Relaxed surfaces of Zr2V2C3 (C2/m)

Miller indices refer to the conventional cell with roughly a = 10.8 Å, b = 3.2 Å, c = 5.3 Å, beta = 108.2°. A slab's termination, or an adsorbate's site, needn't be the most stable one. Unless it was free, the lattice is the bulk crystal's, which may come from another functional.

A (31-1) slab (12 C, 8 V and 8 Zr atoms), relaxed in RPBE:
28
Lattice="6.2332 0 0 2.2719 6.1107 0 0 0 22.5429" pbc="T T F"
C 5.871 3.074 7.741
C 2.304 6.097 7.695
V 1.054 1.729 7.767
C 2.607 3.003 7.763
Zr 4.154 4.65 7.84
Zr 4.372 1.37 7.851
V 7.412 4.423 8.098
V 5.715 3.118 9.863
Zr 0.271 0.063 10.109
C 4.58 1.443 10.082
C 4.221 4.534 10.104
C 7.225 4.473 10.109
Zr 2.69 2.826 10.157
V 5.74 5.88 10.351
V 4.067 4.58 12.192
Zr 4.845 1.523 12.386
Zr 7.264 4.286 12.433
C 5.585 5.925 12.439
C 2.582 5.986 12.434
C 2.955 2.906 12.461
V 1.82 1.231 12.68
V 2.395 6.037 14.445
Zr 3.163 2.979 14.692
Zr 5.652 5.809 14.703
C 1.664 1.275 14.802
C 4.928 1.346 14.78
V 6.481 2.62 14.776
C 7.502 4.363 14.848

A (31-1) slab with H added as an adsorbate (12 C, 1 H, 8 V and 8 Zr atoms), relaxed in RPBE with the first 14 atoms held:
29
Lattice="6.2332 0 0 2.2719 6.1107 0 0 0 22.5429" pbc="T T F"
C 2.304 6.097 6.445
V 1.054 1.729 6.517
C 2.607 3.003 6.513
C 5.871 3.074 6.491
Zr 4.372 1.37 6.601
Zr 4.154 4.65 6.59
V 7.412 4.423 6.848
V 5.715 3.118 8.613
C 4.58 1.443 8.832
Zr 0.271 0.063 8.859
Zr 2.69 2.826 8.907
C 4.221 4.534 8.854
C 7.225 4.473 8.859
V 5.74 5.88 9.101
V 4.063 4.582 10.921
Zr 4.85 1.521 11.137
C 2.958 2.906 11.224
Zr 7.263 4.274 11.184
C 5.587 5.917 11.201
C 2.58 5.994 11.179
V 1.834 1.228 11.445
V 2.392 6.053 13.191
C 4.944 1.311 13.507
Zr 3.209 2.972 13.469
Zr 5.651 5.752 13.471
C 1.672 1.274 13.552
V 6.455 2.66 13.585
C 7.569 4.38 13.58
H 5.053 3.828 14.311

A (31-1) slab with H added as an adsorbate (12 C, 1 H, 8 V and 8 Zr atoms), relaxed in RPBE with the first 14 atoms held:
29
Lattice="6.2332 0 0 2.2719 6.1107 0 0 0 22.5429" pbc="T T F"
C 2.304 6.097 6.445
V 1.054 1.729 6.517
C 2.607 3.003 6.513
C 5.871 3.074 6.491
Zr 4.372 1.37 6.601
Zr 4.154 4.65 6.59
V 7.412 4.423 6.848
V 5.715 3.118 8.613
C 4.58 1.443 8.832
Zr 0.271 0.063 8.859
Zr 2.69 2.826 8.907
C 4.221 4.534 8.854
C 7.225 4.473 8.859
V 5.74 5.88 9.101
V 4.067 4.582 10.909
Zr 4.85 1.515 11.146
C 2.96 2.909 11.213
Zr 7.266 4.285 11.179
C 5.587 5.92 11.196
C 2.585 5.979 11.198
V 1.82 1.231 11.435
V 2.419 6.006 13.241
C 1.676 1.3 13.533
V 6.486 2.6 13.516
Zr 3.172 2.991 13.451
Zr 5.645 5.808 13.456
C 4.933 1.339 13.555
C 7.459 4.344 13.584
H 3.764 4.921 14.068
